Relaxed crystal structures

MnFeGe2 (P4/mmm), relaxed in r2SCAN:
{"group": "P4/mmm", "cell": {"a": 2.893, "c": 6.78}, "sites": [["Mn", "1a", 0, 0, 0], ["Fe", "1b", 0, 0, 0.5], ["Ge", "2h", 0.5, 0.5, 0.2759]]}

MnFeGe2 (P6/mmm), relaxed in r2SCAN:
{"group": "P6/mmm", "cell": {"a": 5.022, "c": 8.177}, "sites": [["Mn", "3f", 0.5, 0, 0], ["Fe", "3g", 0.5, 0, 0.5], ["Ge", "1a", 0, 0, 0], ["Ge", "1b", 0, 0, 0.5], ["Ge", "4h", "1/3", "2/3", 0.2494]]}

MnFeGe2 (C2/m), relaxed in r2SCAN:
{"group": "C2/m", "cell": {"a": 11.906, "b": 4.058, "c": 4.994, "beta": 103.56}, "sites": [["Fe", "2a", 0, 0, 0], ["Fe", "2c", 0, 0, 0.5], ["Mn", "4i", 0.2003, 0, 0.35], ["Ge", "4i", 0.1903, 0, 0.8465], ["Ge", "4i", 0.4368, 0, 0.7099]]}

MnFeGe2 (Amm2), relaxed in r2SCAN:
{"group": "Amm2", "cell": {"a": 6.433, "b": 58.104, "c": 6.628}, "sites": [["Fe", "4d", 0, 0.0954, 0.1049], ["Fe", "4e", 0.5, 0.0954, 0.122], ["Ge", "4d", 0, 0.102, 0.7329], ["Ge", "4e", 0.5, 0.1031, 0.7409], ["Mn", "8f", 0.2615, 0.1122, 0.4555], ["Mn", "8f", 0.2492, 0.1304, 0.9388], ["Ge", "4d", 0, 0.1343, 0.2406], ["Ge", "4e", 0.5, 0.1355, 0.2351], ["Fe", "4d", 0, 0.1428, 0.6201], ["Fe", "4e", 0.5, 0.1438, 0.6188], ["Fe", "8f", 0.2481, 0.1613, 0.3737], ["Ge", "8f", 0.2477, 0.1697, 0.7501], ["Mn", "4d", 0, 0.174, 0.0539], ["Mn", "4e", 0.5, 0.1743, 0.0504], ["Mn", "4d", 0, 0.196, 0.5509], ["Mn", "4e", 0.5, 0.196, 0.5519], ["Ge", "8f", 0.2501, 0.2004, 0.2518], ["Fe", "8f", 0.2499, 0.2084, 0.8766], ["Fe", "4d", 0, 0.2267, 0.1191], ["Fe", "4e", 0.5, 0.2267, 0.1185], ["Ge", "4d", 0, 0.2344, 0.7423], ["Ge", "4e", 0.5, 0.2344, 0.7423], ["Mn", "8f", 0.2499, 0.2394, 0.4415], ["Ge", "8f", 0.2328, 0.074, 0.3168], ["Ge", "8f", 0.2581, 0.0728, 0.9329], ["Ge", "8f", 0.1885, 0.0349, 0.7826], ["Ge", "8f", 0.3117, 0.0353, 0.4397], ["Ge", "4c", 0.1869, 0, 0.285], ["Ge", "4c", 0.313, 0, 0.9454]]}

MnFeGe2 (Pmm2), relaxed in r2SCAN:
{"group": "Pmm2", "cell": {"a": 4.101, "b": 8.657, "c": 4.992}, "sites": [["Mn", "1a", 0, 0, 0.25], ["Fe", "1b", 0, 0.5, 0.7446], ["Mn", "2g", 0, 0.2521, -0.0055], ["Fe", "2g", 0, 0.2517, 0.495], ["Ge", "1a", 0, 0, 0.75], ["Ge", "1b", 0, 0.5, 0.2447], ["Ge", "2h", 0.5, 0.1672, 0.246], ["Ge", "2h", 0.5, 0.3356, 0.742]]}

MnFeGe2 (Cm), relaxed in r2SCAN:
{"group": "Cm", "cell": {"a": 11.97, "b": 4.032, "c": 5.018, "beta": 103.95}, "sites": [["Mn", "2a", 0, 0, 0], ["Fe", "2a", -0.0117, 0, 0.4975], ["Mn", "2a", 0.2025, 0, 0.3457], ["Fe", "2a", 0.7966, 0, 0.6197], ["Ge", "2a", 0.1857, 0, 0.8273], ["Ge", "2a", 0.8067, 0, 0.1283], ["Ge", "2a", 0.4291, 0, 0.6985], ["Ge", "2a", 0.5613, 0, 0.3109]]}

MnFe3Ge4 (Cm), relaxed in r2SCAN:
{"group": "Cm", "cell": {"a": 11.876, "b": 4.018, "c": 4.952, "beta": 103.94}, "sites": [["Fe", "2a", 0, 0, 0], ["Fe", "2a", -0.0054, 0, 0.499], ["Mn", "2a", 0.2025, 0, 0.357], ["Fe", "2a", 0.8003, 0, 0.6309], ["Ge", "2a", 0.1873, 0, 0.8431], ["Ge", "2a", 0.8093, 0, 0.1386], ["Ge", "2a", 0.4324, 0, 0.7079], ["Ge", "2a", 0.566, 0, 0.2942]]}

MnFeGe2 (Imm2), relaxed in r2SCAN:
{"group": "Imm2", "cell": {"a": 8.225, "b": 8.647, "c": 4.991}, "sites": [["Mn", "2a", 0, 0, 0.25], ["Fe", "2b", 0, 0.5, 0.7437], ["Mn", "4d", 0, 0.2523, 0.995], ["Fe", "4d", 0, 0.2521, 0.4959], ["Ge", "2a", 0, 0, 0.7498], ["Ge", "2b", 0, 0.5, 0.2441], ["Ge", "8e", 0.2485, 0.1666, 0.2458]]}

MnFeGe2 (Cmmm), relaxed in r2SCAN:
{"group": "Cmmm", "cell": {"a": 5.006, "b": 8.652, "c": 8.211}, "sites": [["Mn", "2a", 0, 0, 0], ["Mn", "4f", 0.25, 0.25, 0.5], ["Fe", "2d", 0, 0, 0.5], ["Fe", "4e", 0.25, 0.25, 0], ["Ge", "2b", 0.5, 0, 0], ["Ge", "2c", 0.5, 0, 0.5], ["Ge", "8n", 0, 0.1661, 0.2505]]}
